Relaxed surfaces of OsRh31Ge16 (Pm)

Miller indices refer to the conventional cell with roughly a = 5.5 Å, b = 8.0 Å, c = 15.2 Å, beta = 90.2°. A slab's termination, or an adsorbate's site, needn't be the most stable one. Unless it was free, the lattice is the bulk crystal's, which may come from another functional.

A (110) slab (32 Ge, 2 Os and 62 Rh atoms), relaxed in r2SCAN with the first 48 atoms held:
96
Lattice="9.7148 0 0 0.0333 15.1857 0 0 0 22.046" pbc="T T F"
Ge 7.694 4.581 5.988
Ge 2.839 6.774 5.989
Ge 7.704 12.164 5.97
Ge 2.919 14.439 6.007
Rh 0.362 5.243 6.091
Rh 5.194 6.061 6.094
Rh 0.356 12.836 6.081
Rh 5.252 13.648 6.062
Rh 3.075 4.26 6.31
Rh 7.926 7.028 6.302
Rh 3.066 11.925 6.281
Rh 7.937 14.624 6.267
Rh 5.651 10.91 6.542
Rh 0.795 0.42 6.552
Rh 5.622 3.31 6.564
Rh 0.792 8.009 6.554
Ge 5.915 0.857 6.678
Ge 1.06 2.854 6.679
Ge 5.936 8.465 6.705
Ge 1.085 10.452 6.696
Rh 8.301 2.274 6.801
Rh 3.459 9.084 6.808
Rh 8.318 9.855 6.804
Os 3.471 1.585 6.86
Rh 6.855 5.317 8.234
Rh 2.002 6.018 8.224
Ge 4.444 12.15 8.239
Rh 6.859 12.91 8.21
Rh 1.993 13.602 8.204
Ge 9.298 14.366 8.226
Ge 4.446 4.587 8.266
Ge 9.302 6.774 8.257
Rh 9.459 4.301 8.495
Rh 4.606 7.049 8.492
Rh 9.465 11.894 8.48
Rh 4.6 14.608 8.459
Rh 7.241 0.512 8.808
Rh 2.41 3.251 8.813
Rh 7.266 8.099 8.823
Rh 2.404 10.836 8.809
Ge 2.538 0.76 9.038
Rh 0.138 1.534 9.08
Rh 4.992 2.223 9.073
Ge 7.415 2.972 9.054
Ge 2.565 8.366 9.059
Rh 0.156 9.117 9.083
Rh 5.014 9.819 9.082
Ge 7.422 10.571 9.051
Rh 8.42 13.596 10.449
Ge 1.132 4.574 10.545
Rh 3.552 5.338 10.48
Rh 8.398 6.02 10.482
Ge 6 6.815 10.545
Ge 1.143 12.148 10.522
Rh 3.554 12.928 10.466
Ge 6.017 14.411 10.539
Rh 6.155 4.312 10.737
Rh 1.314 7.021 10.746
Rh 6.164 11.943 10.723
Rh 1.317 14.602 10.717
Rh 3.932 0.508 11.021
Rh 8.793 10.867 11.039
Rh 8.774 3.29 11.067
Rh 3.938 8.089 11.056
Ge 8.892 0.776 11.205
Ge 4.043 2.976 11.238
Ge 8.933 8.384 11.248
Ge 4.074 10.572 11.241
Os 6.52 1.613 11.342
Rh 1.651 2.196 11.302
Rh 6.53 9.178 11.316
Rh 1.673 9.796 11.315
Rh 5.059 6.061 12.75
Rh 0.218 12.88 12.747
Rh 0.193 5.305 12.774
Rh 5.047 13.654 12.759
Ge 7.435 4.696 12.895
Ge 2.59 6.674 12.882
Ge 7.459 12.263 12.856
Ge 2.585 14.271 12.851
Rh 7.709 14.711 12.919
Rh 2.843 4.218 12.952
Rh 7.713 7.149 12.961
Rh 2.874 11.813 12.963
Rh 0.522 0.534 13.193
Rh 5.403 3.249 13.219
Rh 0.576 8.116 13.228
Rh 5.429 10.852 13.22
Rh 3.277 1.449 13.431
Rh 8.047 2.275 13.442
Rh 8.163 9.895 13.445
Ge 0.777 2.966 13.514
Rh 3.304 9.059 13.451
Ge 5.667 0.796 13.581
Ge 5.681 8.4 13.555
Ge 0.834 10.561 13.557

A (110) slab with H2O added as an adsorbate (32 Ge, 2 H, 1 O, 2 Os and 62 Rh atoms), relaxed in r2SCAN with the first 48 atoms held:
99
Lattice="9.7148 0 0 0.0333 15.1857 0 0 0 22.046" pbc="T T F"
Ge 7.694 4.581 5.988
Ge 2.839 6.774 5.989
Ge 7.704 12.164 5.97
Ge 2.919 14.439 6.007
Rh 0.362 5.243 6.091
Rh 5.194 6.061 6.094
Rh 0.356 12.836 6.081
Rh 5.252 13.648 6.062
Rh 3.075 4.26 6.31
Rh 7.926 7.028 6.302
Rh 3.066 11.925 6.281
Rh 7.937 14.624 6.267
Rh 5.651 10.91 6.542
Rh 0.795 0.42 6.552
Rh 5.622 3.31 6.564
Rh 0.792 8.009 6.554
Ge 5.915 0.857 6.678
Ge 1.06 2.854 6.679
Ge 5.936 8.465 6.705
Ge 1.085 10.452 6.696
Rh 8.301 2.274 6.801
Rh 3.459 9.084 6.808
Rh 8.318 9.855 6.804
Os 3.471 1.585 6.86
Rh 6.855 5.317 8.234
Rh 2.002 6.018 8.224
Ge 4.444 12.15 8.239
Rh 6.859 12.91 8.21
Rh 1.993 13.602 8.204
Ge 9.298 14.366 8.226
Ge 4.446 4.587 8.266
Ge 9.302 6.774 8.257
Rh 9.459 4.301 8.495
Rh 4.606 7.049 8.492
Rh 9.465 11.894 8.48
Rh 4.6 14.608 8.459
Rh 7.241 0.512 8.808
Rh 2.41 3.251 8.813
Rh 7.266 8.099 8.823
Rh 2.404 10.836 8.809
Ge 2.538 0.76 9.038
Rh 0.138 1.534 9.08
Rh 4.992 2.223 9.073
Ge 7.415 2.972 9.054
Ge 2.565 8.366 9.059
Rh 0.156 9.117 9.083
Rh 5.014 9.819 9.082
Ge 7.422 10.571 9.051
Rh 8.421 13.597 10.448
Ge 1.143 4.569 10.548
Rh 3.564 5.327 10.47
Rh 8.399 6.022 10.485
Ge 6.002 6.812 10.532
Ge 1.142 12.146 10.519
Rh 3.552 12.922 10.468
Ge 6.018 14.409 10.536
Rh 1.315 7.017 10.747
Rh 6.166 11.942 10.721
Rh 1.318 14.601 10.713
Rh 6.161 4.298 10.754
Rh 3.934 0.501 11.019
Rh 8.794 10.866 11.039
Rh 8.783 3.288 11.065
Rh 3.938 8.089 11.056
Ge 8.893 0.78 11.203
Ge 4.079 10.57 11.244
Rh 1.654 2.186 11.297
Ge 4.073 2.963 11.278
Ge 8.937 8.383 11.251
Rh 6.532 9.174 11.315
Rh 1.677 9.795 11.312
Os 6.512 1.62 11.354
Rh 5.063 6.072 12.727
Rh 0.219 12.878 12.744
Rh 0.192 5.312 12.776
Rh 5.047 13.647 12.758
Ge 2.583 14.262 12.848
Rh 2.802 4.232 12.919
Ge 7.458 4.701 12.874
Ge 2.598 6.687 12.887
Ge 7.462 12.265 12.854
Rh 7.704 14.718 12.909
Rh 7.721 7.154 12.973
Rh 2.878 11.808 12.967
Rh 0.526 0.529 13.189
Rh 0.581 8.115 13.231
Rh 5.436 10.851 13.222
Rh 5.427 3.273 13.281
Rh 3.271 1.439 13.425
Rh 8.071 2.277 13.446
Rh 8.169 9.896 13.445
Ge 0.78 2.961 13.52
Rh 3.309 9.065 13.454
Ge 5.656 0.783 13.565
Ge 5.681 8.396 13.554
Ge 0.837 10.56 13.557
O 4.987 3.941 15.446
H 4.018 3.95 15.403
H 5.234 4.876 15.418

A (110) slab with H2O added as an adsorbate (32 Ge, 2 H, 1 O, 2 Os and 62 Rh atoms), relaxed in r2SCAN with the first 48 atoms held:
99
Lattice="9.7148 0 0 0.0333 15.1857 0 0 0 22.046" pbc="T T F"
Ge 5.685 0.772 5.946
Ge 0.809 2.98 5.998
Ge 5.708 8.379 5.963
Ge 0.859 10.574 5.961
Rh 3.309 1.458 6.071
Rh 8.087 2.258 6.079
Rh 3.34 9.059 6.063
Rh 8.198 9.888 6.069
Rh 0.583 0.536 6.29
Rh 5.464 3.235 6.274
Rh 0.629 8.12 6.272
Rh 5.48 10.841 6.28
Rh 2.889 4.224 6.529
Rh 7.758 7.139 6.522
Rh 2.913 11.817 6.526
Rh 7.748 14.702 6.558
Ge 7.466 4.697 6.653
Ge 2.614 6.667 6.677
Ge 7.48 12.265 6.7
Ge 2.608 14.263 6.704
Rh 0.232 5.295 6.779
Rh 5.098 6.063 6.798
Rh 0.25 12.875 6.802
Rh 5.085 13.648 6.795
Ge 8.936 0.767 8.245
Os 6.547 1.566 8.192
Rh 1.678 2.241 8.212
Ge 4.093 2.979 8.224
Ge 8.969 8.373 8.227
Rh 6.557 9.129 8.202
Rh 1.701 9.83 8.202
Ge 4.11 10.578 8.235
Rh 3.92 0.519 8.471
Rh 8.781 3.258 8.451
Rh 3.948 8.106 8.458
Rh 8.802 10.843 8.473
Rh 6.149 4.279 8.783
Rh 1.291 7.047 8.794
Rh 6.144 11.908 8.815
Rh 1.286 14.631 8.825
Ge 1.125 4.586 9.03
Ge 5.989 6.791 9.027
Ge 1.133 12.16 9.042
Ge 5.997 14.395 9.039
Rh 3.54 5.324 9.05
Rh 8.389 6.025 9.051
Rh 3.539 12.918 9.07
Rh 8.396 13.609 9.083
Rh 4.988 9.822 10.45
Ge 2.513 0.73 10.51
Rh 0.113 1.54 10.45
Rh 4.983 2.223 10.453
Ge 7.411 2.986 10.515
Ge 2.549 8.349 10.505
Rh 0.136 9.123 10.454
Ge 7.401 10.591 10.527
Rh 7.217 0.54 10.725
Rh 2.388 3.219 10.728
Rh 7.238 8.135 10.714
Rh 2.379 10.811 10.734
Rh 9.47 4.274 11.019
Rh 4.611 7.076 11.018
Rh 9.465 11.867 11.028
Rh 4.611 14.642 11.049
Ge 4.476 4.609 11.218
Ge 9.321 6.759 11.223
Ge 9.338 14.351 11.245
Rh 6.876 5.35 11.284
Rh 2.011 5.986 11.294
Ge 4.447 12.171 11.28
Rh 6.884 12.959 11.303
Rh 2.045 13.54 11.321
Os 3.493 1.591 12.671
Rh 8.33 2.27 12.749
Rh 3.483 9.076 12.727
Rh 8.348 9.844 12.752
Ge 1.085 10.449 12.837
Rh 0.832 0.408 12.922
Ge 5.936 0.866 12.87
Ge 1.082 2.851 12.878
Rh 5.652 3.321 12.928
Rh 0.814 7.996 12.94
Ge 5.947 8.454 12.854
Rh 5.725 10.908 12.924
Rh 3.11 4.263 13.19
Rh 7.965 7.034 13.203
Rh 7.98 14.637 13.224
Rh 3.086 11.912 13.289
Rh 0.382 5.234 13.424
Rh 5.215 6.066 13.419
Rh 0.369 12.833 13.425
Rh 5.289 13.665 13.442
Ge 7.707 4.595 13.533
Ge 2.852 6.761 13.53
Ge 2.946 14.441 13.496
Ge 7.72 12.187 13.558
H 4.489 11.193 15.385
H 3.236 10.32 15.455
O 3.521 11.244 15.454

A (110) slab with NH3 added as an adsorbate (32 Ge, 3 H, 1 N, 2 Os and 62 Rh atoms), relaxed in r2SCAN with the first 48 atoms held:
100
Lattice="9.7148 0 0 0.0333 15.1857 0 0 0 22.046" pbc="T T F"
Ge 7.694 4.581 5.988
Ge 2.839 6.774 5.989
Ge 7.704 12.164 5.97
Ge 2.919 14.439 6.007
Rh 0.362 5.243 6.091
Rh 5.194 6.061 6.094
Rh 0.356 12.836 6.081
Rh 5.252 13.648 6.062
Rh 3.075 4.26 6.31
Rh 7.926 7.028 6.302
Rh 3.066 11.925 6.281
Rh 7.937 14.624 6.267
Rh 5.651 10.91 6.542
Rh 0.795 0.42 6.552
Rh 5.622 3.31 6.564
Rh 0.792 8.009 6.554
Ge 5.915 0.857 6.678
Ge 1.06 2.854 6.679
Ge 5.936 8.465 6.705
Ge 1.085 10.452 6.696
Rh 8.301 2.274 6.801
Rh 3.459 9.084 6.808
Rh 8.318 9.855 6.804
Os 3.471 1.585 6.86
Rh 6.855 5.317 8.234
Rh 2.002 6.018 8.224
Ge 4.444 12.15 8.239
Rh 6.859 12.91 8.21
Rh 1.993 13.602 8.204
Ge 9.298 14.366 8.226
Ge 4.446 4.587 8.266
Ge 9.302 6.774 8.257
Rh 9.459 4.301 8.495
Rh 4.606 7.049 8.492
Rh 9.465 11.894 8.48
Rh 4.6 14.608 8.459
Rh 7.241 0.512 8.808
Rh 2.41 3.251 8.813
Rh 7.266 8.099 8.823
Rh 2.404 10.836 8.809
Ge 2.538 0.76 9.038
Rh 0.138 1.534 9.08
Rh 4.992 2.223 9.073
Ge 7.415 2.972 9.054
Ge 2.565 8.366 9.059
Rh 0.156 9.117 9.083
Rh 5.014 9.819 9.082
Ge 7.422 10.571 9.051
Rh 8.418 13.595 10.448
Ge 1.132 4.571 10.542
Rh 3.55 5.334 10.479
Rh 8.399 6.019 10.477
Ge 6.004 6.818 10.544
Ge 1.153 12.142 10.527
Rh 3.558 12.914 10.461
Ge 6.018 14.405 10.529
Rh 6.158 4.313 10.739
Rh 1.313 7.019 10.74
Rh 6.161 11.924 10.739
Rh 1.319 14.6 10.715
Rh 3.936 0.51 11.022
Rh 8.799 10.866 11.036
Rh 8.773 3.291 11.069
Rh 3.938 8.083 11.052
Ge 8.894 0.775 11.203
Ge 4.047 2.975 11.239
Ge 8.929 8.387 11.244
Os 6.522 1.614 11.34
Rh 1.653 2.194 11.3
Rh 6.512 9.2 11.334
Rh 1.679 9.789 11.309
Ge 4.11 10.563 11.299
Rh 5.056 6.054 12.75
Rh 0.217 12.89 12.745
Rh 5.044 13.662 12.73
Rh 0.193 5.301 12.768
Ge 7.485 12.258 12.836
Ge 7.437 4.69 12.899
Ge 2.588 6.666 12.876
Rh 7.706 7.145 12.943
Rh 2.832 11.822 12.942
Ge 2.587 14.281 12.852
Rh 7.709 14.711 12.917
Rh 2.843 4.214 12.952
Rh 0.521 0.534 13.195
Rh 5.406 3.248 13.221
Rh 0.58 8.105 13.218
Rh 5.463 10.879 13.333
Rh 3.281 1.454 13.431
Rh 8.047 2.27 13.443
Rh 3.299 9.045 13.448
Rh 8.184 9.883 13.446
Ge 0.776 2.965 13.51
Ge 5.673 8.381 13.533
Ge 5.664 0.792 13.577
Ge 0.831 10.552 13.561
N 5.083 11.446 15.409
H 4.082 11.494 15.568
H 5.474 12.362 15.597
H 5.486 10.78 16.057
